Relaxed structures from a DFT study of BH3 adsorbed on Mo(110) precovered with 10.7 F per nm²

They can include metastable forms and reference structures, such as a clean host or a free molecule. Learned potentials proposed many of the starting structures, and made any amorphous part.

A slab (BF12H3Mo64), relaxed in rev-vdW-DF2 with the first 32 atoms held:
80
Lattice="10.9074 0 0 -3.6358 10.2836 0 0 0 22.5" pbc="T T F"
Mo 0 0 6
Mo 2.727 0 6
Mo 5.454 0 6
Mo 8.181 0 6
Mo -0.909 2.571 6
Mo 1.818 2.571 6
Mo 4.545 2.571 6
Mo 7.272 2.571 6
Mo -1.818 5.142 6
Mo 0.909 5.142 6
Mo 3.636 5.142 6
Mo 6.363 5.142 6
Mo -2.727 7.713 6
Mo 0 7.713 6
Mo 2.727 7.713 6
Mo 5.454 7.713 6
Mo 0.909 1.285 8.226
Mo 3.636 1.285 8.226
Mo 6.363 1.285 8.226
Mo 9.089 1.285 8.226
Mo 0 3.856 8.226
Mo 2.727 3.856 8.226
Mo 5.454 3.856 8.226
Mo 8.181 3.856 8.226
Mo -0.909 6.427 8.226
Mo 1.818 6.427 8.226
Mo 4.545 6.427 8.226
Mo 7.272 6.427 8.226
Mo -1.818 8.998 8.226
Mo 0.909 8.998 8.226
Mo 3.636 8.998 8.226
Mo 6.363 8.998 8.226
Mo 8.168 0.008 10.431
Mo 1.813 2.563 10.44
Mo 7.24 2.566 10.39
Mo 0.913 5.135 10.426
Mo 6.358 5.135 10.439
Mo 9.087 5.135 10.404
Mo 0.015 7.711 10.395
Mo 5.448 7.704 10.441
Mo -0.92 10.262 10.448
Mo -0.88 2.561 10.472
Mo 8.181 7.705 10.473
Mo -3.609 10.262 10.503
Mo 1.837 10.271 10.547
Mo 4.559 2.559 10.552
Mo 3.65 5.13 10.551
Mo 2.743 7.707 10.557
Mo 9.003 1.356 12.502
Mo 3.559 1.316 12.626
Mo 0.021 3.779 12.611
Mo 2.677 3.882 12.624
Mo 8.201 3.938 12.558
Mo -0.85 6.347 12.555
Mo 7.318 6.472 12.621
Mo 6.307 9.038 12.598
Mo 1.013 1.266 12.745
Mo 1.711 6.395 12.689
Mo -1.659 8.915 12.71
Mo 0.785 8.968 12.677
Mo 6.572 1.347 12.795
Mo 5.657 3.904 12.79
Mo 4.715 6.441 12.754
Mo 3.829 8.989 12.77
F 10.133 0.418 14.009
F 4.568 0.234 14.093
F 3.558 2.769 14.146
F 7.486 8.124 14.07
F 2.44 5.244 14.238
F 1.756 7.917 14.171
F 0.618 2.687 14.294
B 8.795 5.39 14.269
F -1.866 10.277 14.29
F 3.464 10.277 14.34
F 6.107 2.574 14.373
H 8.864 4.077 14.361
F 5.141 5.132 14.354
H -0.921 5.909 14.421
F 4.321 7.679 14.357
H 8.171 5.751 15.242

A slab (BF12H3Mo64), relaxed in rev-vdW-DF2 with the first 32 atoms held:
80
Lattice="10.9074 0 0 -3.6358 10.2836 0 0 0 22.5" pbc="T T F"
Mo 0 0 6
Mo 2.727 0 6
Mo 5.454 0 6
Mo 8.181 0 6
Mo -0.909 2.571 6
Mo 1.818 2.571 6
Mo 4.545 2.571 6
Mo 7.272 2.571 6
Mo -1.818 5.142 6
Mo 0.909 5.142 6
Mo 3.636 5.142 6
Mo 6.363 5.142 6
Mo -2.727 7.713 6
Mo 0 7.713 6
Mo 2.727 7.713 6
Mo 5.454 7.713 6
Mo 0.909 1.285 8.226
Mo 3.636 1.285 8.226
Mo 6.363 1.285 8.226
Mo 9.089 1.285 8.226
Mo 0 3.856 8.226
Mo 2.727 3.856 8.226
Mo 5.454 3.856 8.226
Mo 8.181 3.856 8.226
Mo -0.909 6.427 8.226
Mo 1.818 6.427 8.226
Mo 4.545 6.427 8.226
Mo 7.272 6.427 8.226
Mo -1.818 8.998 8.226
Mo 0.909 8.998 8.226
Mo 3.636 8.998 8.226
Mo 6.363 8.998 8.226
Mo 5.457 0 10.447
Mo 8.175 0.025 10.395
Mo 1.848 2.551 10.438
Mo 6.365 5.148 10.424
Mo 0.017 7.702 10.403
Mo 2.735 7.681 10.442
Mo -0.003 0.018 10.474
Mo 2.706 0.02 10.48
Mo 4.572 2.544 10.515
Mo -0.899 2.562 10.509
Mo 7.295 2.561 10.541
Mo 0.903 5.146 10.458
Mo 3.632 5.119 10.458
Mo -1.796 5.172 10.48
Mo -2.709 7.707 10.47
Mo 5.471 7.697 10.484
Mo 0.834 8.972 12.539
Mo 6.252 9.069 12.542
Mo 0.177 3.776 12.619
Mo 2.74 3.854 12.59
Mo 5.519 3.874 12.615
Mo 8.097 3.952 12.616
Mo 1.844 6.441 12.648
Mo -1.75 8.921 12.563
Mo 3.607 8.934 12.58
Mo 4.641 6.353 12.669
Mo -0.899 6.488 12.667
Mo 6.396 1.064 12.759
Mo 9.105 1.092 12.77
Mo 3.662 1.206 12.802
Mo 0.943 1.384 12.78
Mo 7.298 6.343 12.753
F 9.523 3.371 14.025
F 7.638 8.56 14.041
F 4.034 3.136 14.052
F 0.358 5.536 14.073
F 3.096 5.478 14.071
F 10.539 0.998 14.328
F 7.782 1.24 14.332
F 6.754 3.615 14.251
F -2.173 6.216 14.302
F 5.91 6.421 14.329
B 2.16 8.182 14.276
F 5.11 0.982 14.352
F 2.263 1.065 14.359
H 1.127 8.93 14.437
H 3.248 8.852 14.466
H 2.102 7.365 15.159

A slab (BF12H3Mo64), relaxed in rev-vdW-DF2 with the first 32 atoms held:
80
Lattice="10.9074 0 0 -3.6358 10.2836 0 0 0 22.5" pbc="T T F"
Mo 0 0 6
Mo 2.727 0 6
Mo 5.454 0 6
Mo 8.181 0 6
Mo -0.909 2.571 6
Mo 1.818 2.571 6
Mo 4.545 2.571 6
Mo 7.272 2.571 6
Mo -1.818 5.142 6
Mo 0.909 5.142 6
Mo 3.636 5.142 6
Mo 6.363 5.142 6
Mo -2.727 7.713 6
Mo 0 7.713 6
Mo 2.727 7.713 6
Mo 5.454 7.713 6
Mo 0.909 1.285 8.226
Mo 3.636 1.285 8.226
Mo 6.363 1.285 8.226
Mo 9.089 1.285 8.226
Mo 0 3.856 8.226
Mo 2.727 3.856 8.226
Mo 5.454 3.856 8.226
Mo 8.181 3.856 8.226
Mo -0.909 6.427 8.226
Mo 1.818 6.427 8.226
Mo 4.545 6.427 8.226
Mo 7.272 6.427 8.226
Mo -1.818 8.998 8.226
Mo 0.909 8.998 8.226
Mo 3.636 8.998 8.226
Mo 6.363 8.998 8.226
Mo 5.435 0.001 10.431
Mo 9.964 2.548 10.405
Mo 4.539 2.575 10.441
Mo 0.917 5.143 10.421
Mo 2.717 7.713 10.418
Mo 1.857 2.544 10.472
Mo 7.295 2.562 10.533
Mo -1.809 5.133 10.464
Mo 3.628 5.143 10.451
Mo 6.391 5.128 10.489
Mo -2.703 7.688 10.451
Mo 0.018 7.706 10.522
Mo 5.46 7.707 10.469
Mo -0.862 10.251 10.508
Mo 4.546 10.27 10.528
Mo 7.265 10.264 10.463
Mo 0.868 1.304 12.501
Mo 0.083 3.837 12.515
Mo 6.301 1.326 12.604
Mo 5.467 3.951 12.577
Mo 7.316 6.413 12.644
Mo 4.577 6.452 12.595
Mo -1.884 8.948 12.645
Mo 3.569 9.021 12.593
Mo 2.763 3.845 12.678
Mo -0.876 6.295 12.706
Mo 1.897 6.42 12.661
Mo 6.551 8.896 12.699
Mo 3.777 1.314 12.768
Mo 9.299 1.351 12.788
Mo 8.374 3.824 12.8
Mo 1.061 9.008 12.754
F 1.932 0.345 14.024
F 7.477 0.337 14.023
F 4.775 8.087 14.045
F 6.54 2.928 14.061
F 5.748 5.553 14.099
F -0.729 7.984 14.086
B 0.81 5.082 14.25
H 2.192 5.187 14.169
F 8.459 5.559 14.225
F 4.438 0.05 14.344
F 3.372 2.672 14.327
F 1.883 7.804 14.29
F 6.393 10.263 14.27
F 8.996 2.619 14.413
H 0.574 3.822 14.377
H 0.592 5.592 15.319

A slab (BF12H3Mo64), relaxed in rev-vdW-DF2 with the first 32 atoms held:
80
Lattice="10.9074 0 0 -3.6358 10.2836 0 0 0 22.5" pbc="T T F"
Mo 0 0 6
Mo 2.727 0 6
Mo 5.454 0 6
Mo 8.181 0 6
Mo -0.909 2.571 6
Mo 1.818 2.571 6
Mo 4.545 2.571 6
Mo 7.272 2.571 6
Mo -1.818 5.142 6
Mo 0.909 5.142 6
Mo 3.636 5.142 6
Mo 6.363 5.142 6
Mo -2.727 7.713 6
Mo 0 7.713 6
Mo 2.727 7.713 6
Mo 5.454 7.713 6
Mo 0.909 1.285 8.226
Mo 3.636 1.285 8.226
Mo 6.363 1.285 8.226
Mo 9.089 1.285 8.226
Mo 0 3.856 8.226
Mo 2.727 3.856 8.226
Mo 5.454 3.856 8.226
Mo 8.181 3.856 8.226
Mo -0.909 6.427 8.226
Mo 1.818 6.427 8.226
Mo 4.545 6.427 8.226
Mo 7.272 6.427 8.226
Mo -1.818 8.998 8.226
Mo 0.909 8.998 8.226
Mo 3.636 8.998 8.226
Mo 6.363 8.998 8.226
Mo -1.796 5.134 10.414
Mo 0.901 5.116 10.448
Mo 3.633 5.15 10.438
Mo -3.606 10.267 10.421
Mo 1.83 10.265 10.419
Mo -0.902 2.561 10.465
Mo 1.817 2.562 10.491
Mo 4.549 2.567 10.484
Mo 7.286 2.553 10.483
Mo 6.351 5.16 10.451
Mo -2.721 7.715 10.485
Mo -0.015 7.716 10.472
Mo 2.759 7.721 10.48
Mo 5.459 7.715 10.515
Mo -0.887 10.27 10.491
Mo 4.573 10.282 10.47
Mo 1.86 6.371 12.477
Mo 3.881 1.151 12.648
Mo 6.418 1.228 12.615
Mo 0.94 1.284 12.599
Mo 5.377 3.876 12.595
Mo 8.137 3.856 12.594
Mo 7.385 6.242 12.611
Mo 3.544 8.966 12.642
Mo 9.313 1.14 12.652
Mo 0.011 3.944 12.697
Mo 2.723 3.883 12.706
Mo -0.952 6.395 12.703
Mo -1.862 8.907 12.7
Mo 0.956 9.022 12.723
Mo 6.403 9.065 12.69
Mo 4.604 6.227 12.886
F 2.245 0.464 14.047
F 9.364 2.892 14.022
F 6.666 3.027 14.033
F 7.784 0.662 14.13
F 3.963 2.804 14.098
F 1.213 2.903 14.091
F -0.504 8.095 14.121
F 4.956 8.32 14.063
F -0.413 5.227 14.336
F 6.259 6.207 14.325
F 7.673 8.782 14.309
F 2.255 8.873 14.337
B 2.847 5.591 14.384
H 1.879 6.42 14.418
H 3.917 6.187 14.694
H 2.662 4.734 15.213

A slab (F12Mo64), relaxed in rev-vdW-DF2 with the first 32 atoms held:
76
Lattice="10.9074 0 0 -3.6358 10.2836 0 0 0 22.5" pbc="T T F"
Mo 0 0 6
Mo 2.727 0 6
Mo 5.454 0 6
Mo 8.181 0 6
Mo -0.909 2.571 6
Mo 1.818 2.571 6
Mo 4.545 2.571 6
Mo 7.272 2.571 6
Mo -1.818 5.142 6
Mo 0.909 5.142 6
Mo 3.636 5.142 6
Mo 6.363 5.142 6
Mo -2.727 7.713 6
Mo 0 7.713 6
Mo 2.727 7.713 6
Mo 5.454 7.713 6
Mo 0.909 1.285 8.226
Mo 3.636 1.285 8.226
Mo 6.363 1.285 8.226
Mo 9.089 1.285 8.226
Mo 0 3.856 8.226
Mo 2.727 3.856 8.226
Mo 5.454 3.856 8.226
Mo 8.181 3.856 8.226
Mo -0.909 6.427 8.226
Mo 1.818 6.427 8.226
Mo 4.545 6.427 8.226
Mo 7.272 6.427 8.226
Mo -1.818 8.998 8.226
Mo 0.909 8.998 8.226
Mo 3.636 8.998 8.226
Mo 6.363 8.998 8.226
Mo 8.168 0.012 10.426
Mo 1.818 2.557 10.439
Mo 7.252 2.587 10.414
Mo 0.91 5.124 10.421
Mo 6.346 5.141 10.44
Mo 9.092 5.133 10.421
Mo -0.001 7.693 10.415
Mo 5.439 7.707 10.434
Mo -0.916 10.258 10.445
Mo -0.87 2.555 10.457
Mo 4.564 2.557 10.54
Mo 8.166 7.711 10.463
Mo -3.609 10.265 10.505
Mo 1.842 10.267 10.54
Mo 3.644 5.13 10.56
Mo 2.74 7.708 10.561
Mo 9.022 1.359 12.506
Mo 8.21 3.926 12.519
Mo -0.835 6.346 12.531
Mo 3.581 1.306 12.612
Mo -0.028 3.812 12.603
Mo 2.679 3.877 12.604
Mo 7.329 6.459 12.57
Mo 6.298 9.038 12.599
Mo 1.04 1.281 12.746
Mo 1.681 6.378 12.711
Mo 4.711 6.455 12.747
Mo -1.659 8.914 12.712
Mo 0.783 8.97 12.689
Mo 6.598 1.345 12.798
Mo 5.636 3.921 12.806
Mo 3.829 9.001 12.765
F 10.155 0.425 14.009
F 4.56 0.241 14.108
F 3.769 2.848 14.063
F 7.484 8.066 14.062
F 2.471 5.23 14.229
F 1.692 7.887 14.197
F 0.673 2.732 14.268
F 4.261 7.673 14.348
F -1.865 10.267 14.296
F 3.454 10.272 14.347
F 6.292 2.653 14.373
F 5.167 5.182 14.365
